Relaxed structures: F-43m BN(110) on P42/nmc HfO2(100)

6 cells of BN(110) on 3 of HfO2(100), with [1-11] along [011]; the film is strained by +0.9% and −1.3% in the plane and +0.0% along its normal. The learned potential PET-MAD placed the film on the substrate, for up to three pairs of terminations. DFT then relaxed up to 6 Å on each side of the interface, with the rest of the substrate held and the rest of the film rigid, and the same atoms of each slab alone.

The interface (B66Hf33N66O66), relaxed in r2SCAN+rVV10:
231
Lattice="3.5642 5.1523 0 -7.1284 5.1523 0 0 0 46.08" pbc="T T F"
O -5.347 6.063 6.59
O -1.782 6.063 6.59
O 1.782 6.063 6.59
O -1.783 3.343 6.656
O 1.781 3.343 6.656
O -1.783 8.495 6.656
Hf -0.001 2.046 6.93
Hf -3.565 7.199 6.93
Hf -0.001 7.199 6.93
Hf -5.346 4.676 8.195
Hf -1.782 4.676 8.195
Hf 1.782 4.676 8.195
O 0.001 0.693 8.442
O -3.563 5.846 8.442
O 0.001 5.846 8.442
O -3.565 3.313 8.489
O -0.001 3.313 8.489
O -3.565 8.465 8.489
O -5.348 4.135 10.255
O -1.784 4.135 10.255
O 1.78 4.135 10.255
O -1.782 1.568 10.412
Hf 0.002 2.522 10.422
O -5.346 6.72 10.412
O -1.782 6.72 10.412
Hf -3.562 7.675 10.422
Hf 0.002 7.675 10.422
O 0 1.038 12.095
O -3.564 3.615 12.095
O 0 3.614 12.095
Hf -5.346 5.152 12.095
Hf -1.782 5.152 12.095
Hf 1.782 5.152 12.095
O -3.564 6.191 12.095
O 0 6.191 12.095
O -3.564 8.767 12.095
O -1.782 1.538 13.877
Hf -3.564 2.576 13.877
Hf 0 2.576 13.877
O -5.346 4.114 13.877
O -1.782 4.114 13.877
O 1.782 4.114 13.877
O -5.346 6.69 13.877
O -1.782 6.69 13.877
Hf -3.564 7.728 13.877
O 0 1.038 15.659
O -3.564 3.615 15.659
O 0 3.614 15.659
Hf -5.346 5.152 15.659
Hf -1.782 5.152 15.659
Hf 1.782 5.152 15.659
O -3.564 6.191 15.659
O 0 6.191 15.659
O -3.564 8.767 15.659
O -1.782 1.538 17.441
Hf -3.564 2.576 17.441
Hf 0 2.576 17.441
O -5.346 4.114 17.441
O -1.782 4.114 17.441
O 1.782 4.114 17.441
O -5.346 6.69 17.441
O -1.782 6.69 17.441
Hf -3.564 7.728 17.441
O 0 1.038 19.223
O -3.564 3.615 19.223
O 0 3.614 19.223
Hf -5.346 5.152 19.223
Hf -1.782 5.152 19.223
Hf 1.782 5.152 19.223
O -3.564 6.191 19.223
O 0 6.191 19.223
O -3.564 8.767 19.223
O -1.803 1.584 20.805
Hf -0.051 2.51 20.955
Hf -3.505 2.64 21.007
O 2 4.138 21.044
O -5.506 4.17 20.963
Hf -3.525 7.753 21.015
O -1.875 4.142 21.061
O -5.364 6.697 21.139
O -1.705 6.709 21.058
O 0.108 3.705 22.641
O -4.031 3.533 22.785
Hf -1.543 5.32 22.825
O -3.488 6.105 22.825
O -0.273 1.151 22.865
Hf 1.853 4.866 22.948
Hf -5.36 5.098 22.872
O 0.332 6.269 22.97
O -3.407 8.736 22.97
O -1.846 3.803 24.075
O -5.444 6.576 24.235
Hf -0.052 2.593 24.372
O -1.682 6.596 24.478
Hf -3.63 7.404 24.542
Hf -3.533 2.675 24.55
O 1.748 3.784 24.619
O -5.091 4.128 25.089
O -1.742 1.749 25.334
B -5.043 3.804 26.546
N 0.017 0.92 26.718
B -1.489 1.176 26.656
N -3.547 3.428 26.705
N -2.481 7.788 26.711
N -1.176 4.295 26.75
N 1.151 5.154 26.812
N -4.742 6.967 26.756
B -2.584 4.506 26.948
B 0.95 1.961 27.014
B -0.228 5.373 26.982
B -3.834 8.046 27.079
N -5.346 4.734 27.923
B -6.811 5.171 27.95
B -2.1 6.861 27.939
N -1.791 2.14 27.985
B -3.255 2.553 27.964
N 0.59 3.002 28.016
B -0.9 3.381 27.989
B 1.465 4.301 27.991
N -2.971 5.567 27.955
B -4.448 5.968 27.962
N -0.624 6.461 27.955
N -4.176 9.074 28.027
B -5.052 3.863 29.237
N 0 0.855 29.283
B -1.495 1.284 29.263
B 0.888 2.126 29.312
N -3.57 3.429 29.267
N -1.192 4.284 29.289
B -2.673 4.701 29.298
N 1.174 5.149 29.301
B -0.304 5.569 29.302
N -4.748 6.857 29.282
N -2.382 7.722 29.264
B -3.861 8.153 29.314
N -1.788 2.143 30.551
B -3.275 2.573 30.551
N 0.588 3.002 30.551
B -0.899 3.432 30.551
B 1.477 4.291 30.551
N -5.352 4.72 30.551
B -6.839 5.149 30.551
N -2.976 5.578 30.551
B -4.463 6.008 30.551
N -0.6 6.437 30.551
B -2.087 6.867 30.551
N -4.164 9.013 30.551
N -0.006 0.855 31.828
B -1.493 1.285 31.828
B 0.883 2.144 31.828
N -3.57 3.431 31.828
B -5.057 3.861 31.828
N -1.194 4.29 31.828
B -2.681 4.72 31.828
N 1.182 5.149 31.828
B -0.305 5.579 31.828
N -4.758 6.866 31.828
N -2.382 7.725 31.828
B -3.869 8.155 31.828
N -1.788 2.143 33.105
B -3.275 2.573 33.105
N 0.588 3.002 33.105
B -0.899 3.432 33.105
B 1.477 4.291 33.105
N -5.352 4.72 33.105
B -6.839 5.149 33.105
N -2.976 5.578 33.105
B -4.463 6.008 33.105
N -0.6 6.437 33.105
B -2.087 6.867 33.105
N -4.164 9.013 33.105
N -0.006 0.855 34.382
B -1.493 1.285 34.381
B 0.883 2.144 34.381
N -3.57 3.431 34.382
B -5.057 3.861 34.381
N -1.194 4.29 34.382
B -2.681 4.72 34.381
N 1.182 5.149 34.382
B -0.305 5.579 34.381
N -4.758 6.866 34.382
N -2.382 7.725 34.382
B -3.869 8.155 34.381
N -1.788 2.143 35.658
B -3.275 2.573 35.658
N 0.588 3.002 35.658
B -0.899 3.432 35.658
B 1.477 4.291 35.658
N -5.352 4.72 35.658
B -6.839 5.149 35.658
N -2.976 5.578 35.658
B -4.463 6.008 35.658
N -0.6 6.437 35.658
B -2.087 6.867 35.658
N -4.164 9.013 35.658
N -0.005 0.854 36.925
B -1.491 1.281 36.909
B 0.885 2.14 36.909
N -3.57 3.43 36.925
B -5.055 3.857 36.909
N -1.194 4.289 36.925
B -2.679 4.716 36.909
N 1.183 5.147 36.925
B -0.303 5.575 36.909
N -4.758 6.865 36.925
N -2.382 7.724 36.925
B -3.867 8.151 36.909
N -1.794 2.164 38.232
B -3.273 2.569 38.25
N 0.582 3.022 38.232
B -0.897 3.427 38.25
B 1.479 4.286 38.25
N -5.359 4.74 38.232
B -6.837 5.145 38.25
N -2.983 5.599 38.232
B -4.461 6.004 38.25
N -0.606 6.457 38.232
B -2.085 6.862 38.25
N -4.171 9.034 38.232
B -1.43 1.106 39.248
B 0.946 1.965 39.248
B -4.994 3.683 39.248
B -2.618 4.541 39.248
B -0.242 5.4 39.248
B -3.806 7.976 39.248
N -0.019 0.909 39.469
N -3.583 3.486 39.469
N -1.207 4.344 39.469
N 1.169 5.203 39.469
N -4.771 6.92 39.469
N -2.395 7.779 39.469
